Relaxed crystal structures

Pd2ThS4 (I41/a), relaxed in r2SCAN:
{"group": "I4_1/a", "origin": 2, "cell": {"a": 6.873, "c": 12.001}, "sites": [["Th", "4a", 0, 0.25, 0.125], ["Pd", "8d", 0, 0, 0.5], ["S", "16f", 0.1448, 0.0467, 0.324]]}

Pd2HfS4 (I41/a), relaxed in r2SCAN:
{"group": "I4_1/a", "origin": 2, "cell": {"a": 6.612, "c": 11.438}, "sites": [["Hf", "4a", 0, 0.25, 0.125], ["Pd", "8d", 0, 0, 0.5], ["S", "16f", 0.1594, 0.0667, 0.3207]]}

Ni2HfS4 (I41/a), relaxed in r2SCAN:
{"group": "I4_1/a", "origin": 2, "cell": {"a": 6.405, "c": 11.068}, "sites": [["Hf", "4a", 0, 0.25, 0.125], ["Ni", "8d", 0, 0, 0.5], ["S", "16f", 0.1522, 0.0504, 0.3231]]}

Pt2ThSe4 (I41/a), relaxed in r2SCAN:
{"group": "I4_1/a", "origin": 2, "cell": {"a": 7.203, "c": 12.537}, "sites": [["Th", "4a", 0, 0.25, 0.125], ["Pt", "8d", 0, 0, 0.5], ["Se", "16f", 0.1451, 0.0463, 0.3245]]}

Ni2ThSe4 (I41/a), relaxed in r2SCAN:
{"group": "I4_1/a", "origin": 2, "cell": {"a": 7.046, "c": 12.132}, "sites": [["Th", "4a", 0, 0.25, 0.125], ["Ni", "8d", 0, 0, 0.5], ["Se", "16f", 0.1413, 0.0334, 0.3254]]}

Pt2US4 (I41/a), relaxed in r2SCAN:
{"group": "I4_1/a", "origin": 2, "cell": {"a": 6.814, "c": 11.87}, "sites": [["U", "4a", 0, 0.25, 0.125], ["Pt", "8d", 0, 0, 0.5], ["S", "16f", 0.1512, 0.0487, 0.3257]]}

Pt2ThSe4 (P42/mmc), relaxed in r2SCAN:
{"group": "P4_2/mmc", "cell": {"a": 7.119, "c": 6.764}, "sites": [["Th", "2c", 0, 0.5, 0], ["Pt", "4k", 0.2775, 0.5, 0.5], ["Se", "8n", 0.2511, 0.2511, 0.25]]}

Pt2ThSe4 (P4/mnc), relaxed in r2SCAN:
{"group": "P4/mnc", "cell": {"a": 6.83, "c": 7.154}, "sites": [["Th", "2a", 0, 0, 0], ["Pt", "4c", 0, 0.5, 0], ["Se", "8g", 0.1754, 0.6754, 0.25]]}
